Relaxed structures: Fm-3m Ir(100) on I4/mcm KN3(001)

5 cells of Ir(100) on 1 of KN3(001), with [031] along [010]; the film is strained by +0.0% and +0.0% in the plane and +0.1% along its normal. The learned potential PET-MAD placed the film on the substrate, for up to three pairs of terminations. DFT then relaxed up to 6 Å on each side of the interface, with the rest of the substrate held and the rest of the film rigid, and the same atoms of each slab alone.

The interface (Ir35K12N36), relaxed in r2SCAN+rVV10:
83
Lattice="6.0584 0 0 0 6.0584 0 0 0 48" pbc="T T F"
N 0.008 3.033 7.25
N 5.23 3.86 7.244
N 0.84 2.202 7.258
K 6.056 0.003 8.67
K 3.036 3.035 8.673
N 5.229 2.196 10.385
N 6.057 3.029 10.381
N 0.827 3.861 10.381
N 3.033 0.002 10.475
N 2.201 0.833 10.47
N 3.862 5.228 10.464
K 0 0.005 12.186
K 3.028 3.033 12.188
N 3.029 0 13.93
N 3.865 0.836 13.93
N 0.836 2.193 13.93
N 0 3.029 13.93
N 5.223 3.865 13.93
N 2.193 5.223 13.93
K 0 0 15.657
K 3.029 3.029 15.657
N 3.029 0 17.384
N 2.193 0.836 17.384
N 5.223 2.193 17.384
N 0 3.029 17.384
N 0.836 3.865 17.384
N 3.865 5.223 17.384
K 0 0 19.11
K 3.029 3.029 19.11
N 3.029 0 20.837
N 3.865 0.836 20.837
N 0.836 2.193 20.837
N 0 3.029 20.837
N 5.223 3.865 20.837
N 2.193 5.223 20.837
K 0.01 0.003 22.577
K 3.022 3.014 22.586
N 3.837 5.234 24.2
N 3.013 0.009 24.288
N 5.208 2.204 24.349
N 6.047 3.029 24.345
N 0.828 3.854 24.342
N 2.187 0.843 24.379
K 5.978 6.026 26.033
K 3.037 3.097 26.12
N 3.217 5.724 27.407
N 3.998 0.652 27.843
N 1.958 5.624 27.873
Ir 1.127 0.732 29.296
Ir 3.537 1.929 29.306
Ir 2.332 4.218 29.296
Ir 4.834 5.456 29.297
Ir 5.97 3.077 29.381
Ir 2.941 0.058 31.216
Ir 5.379 1.276 31.204
Ir 1.747 2.478 31.181
Ir 4.142 3.715 31.172
Ir 0.488 4.926 31.189
Ir 1.12 0.663 33.111
Ir 3.53 1.886 33.122
Ir 5.975 3.098 33.106
Ir 2.344 4.303 33.112
Ir 4.761 5.53 33.12
Ir 2.942 0.065 35.032
Ir 5.365 1.276 35.032
Ir 1.73 2.488 35.032
Ir 4.154 3.7 35.032
Ir 0.518 4.912 35.032
Ir 1.125 0.67 36.963
Ir 3.549 1.882 36.963
Ir 5.972 3.093 36.963
Ir 2.337 4.305 36.963
Ir 4.76 5.517 36.963
Ir 2.945 0.063 38.891
Ir 5.369 1.274 38.891
Ir 1.734 2.486 38.891
Ir 4.157 3.698 38.891
Ir 0.522 4.91 38.891
Ir 1.131 0.668 40.716
Ir 3.555 1.879 40.716
Ir 5.978 3.091 40.716
Ir 2.343 4.303 40.716
Ir 4.767 5.514 40.716

The strained slab of Fm-3m Ir(100) alone (Ir35), relaxed in r2SCAN+rVV10:
35
Lattice="6.0584 0 0 0 6.0584 0 0 0 25.6" pbc="T T F"
Ir 1.141 0.661 7.116
Ir 3.563 1.873 7.116
Ir 5.988 3.084 7.116
Ir 2.352 4.295 7.116
Ir 4.776 5.507 7.116
Ir 2.954 0.056 8.94
Ir 5.377 1.267 8.94
Ir 1.742 2.479 8.942
Ir 4.166 3.691 8.941
Ir 0.531 4.903 8.94
Ir 1.134 0.663 10.871
Ir 3.557 1.875 10.87
Ir 5.98 3.086 10.871
Ir 2.345 4.298 10.87
Ir 4.769 5.51 10.871
Ir 2.951 0.058 12.8
Ir 5.374 1.27 12.8
Ir 1.739 2.481 12.8
Ir 4.162 3.693 12.8
Ir 0.527 4.905 12.8
Ir 1.134 0.663 14.731
Ir 3.557 1.875 14.731
Ir 5.981 3.087 14.731
Ir 2.346 4.298 14.731
Ir 4.769 5.51 14.731
Ir 2.954 0.056 16.659
Ir 5.378 1.268 16.659
Ir 1.743 2.479 16.659
Ir 4.166 3.691 16.659
Ir 0.531 4.902 16.659
Ir 1.14 0.661 18.484
Ir 3.564 1.872 18.484
Ir 5.987 3.084 18.484
Ir 2.352 4.296 18.484
Ir 4.776 5.507 18.484
